Relaxed structures from a DFT study of a 4-layer stack of InSe in AbbA BccB CaaC AccA stacking; sites lettered from the bottom, anions in capitals

They can include metastable forms, forms that only their symmetry keeps from distorting, and reference structures, such as a clean host or a free molecule. Many lattices were held, and may come from another functional.

A free-standing sheet (8 In and 8 Se atoms), relaxed in r2SCAN+rVV10:
16
Lattice="3.4685 -2.0026 0 3.4685 2.0026 0 0 0 45" pbc="T T F"
Se 0 0 7.119
In 2.312 0 8.399
In 2.312 0 11.187
Se 0 0 12.466
Se 2.312 0 15.586
In 4.625 0 16.865
In 4.625 0 19.652
Se 2.312 0 20.932
Se 4.625 0 24.045
In 0 0 25.324
In 0 0 28.112
Se 4.625 0 29.391
Se 0 0 32.557
In 4.625 0 33.836
In 4.625 0 36.624
Se 0 0 37.904

A free-standing sheet (8 In and 8 Se atoms), relaxed in rev-vdW-DF2:
16
Lattice="3.4942 -2.0174 0 3.4942 2.0174 0 0 0 46" pbc="T T F"
Se 0 0 7.661
In 2.329 0 8.96
In 2.329 0 11.764
Se 0 0 13.066
Se 2.329 0 16.075
In 4.659 0 17.374
In 4.659 0 20.179
Se 2.329 0 21.48
Se 4.659 0 24.485
In 0 0 25.785
In 0 0 28.589
Se 4.659 0 29.89
Se 0 0 32.97
In 4.659 0 34.271
In 4.659 0 37.075
Se 0 0 38.375

A free-standing sheet (8 In and 8 Se atoms), relaxed in optB86b-vdW:
16
Lattice="3.4831 -2.011 0 3.4831 2.011 0 0 0 46" pbc="T T F"
Se 0 0 7.653
In 2.322 0 8.957
In 2.322 0 11.756
Se 0 0 13.063
Se 2.322 0 16.071
In 4.644 0 17.376
In 4.644 0 20.175
Se 2.322 0 21.482
Se 4.644 0 24.486
In 0 0 25.791
In 0 0 28.59
Se 4.644 0 29.896
Se 0 0 32.971
In 4.644 0 34.277
In 4.644 0 37.076
Se 0 0 38.381

A free-standing sheet (8 In and 8 Se atoms), relaxed in LDA:
16
Lattice="3.422 -1.9757 0 3.422 1.9757 0 0 0 45" pbc="T T F"
Se 0 0 7.552
In 2.281 0 8.834
In 2.281 0 11.576
Se 0 0 12.863
Se 2.281 0 15.73
In 4.563 0 17.014
In 4.563 0 19.758
Se 2.281 0 21.045
Se 4.563 0 23.913
In 0 0 25.199
In 0 0 27.943
Se 4.563 0 29.229
Se 0 0 32.179
In 4.563 0 33.466
In 4.563 0 36.208
Se 0 0 37.49
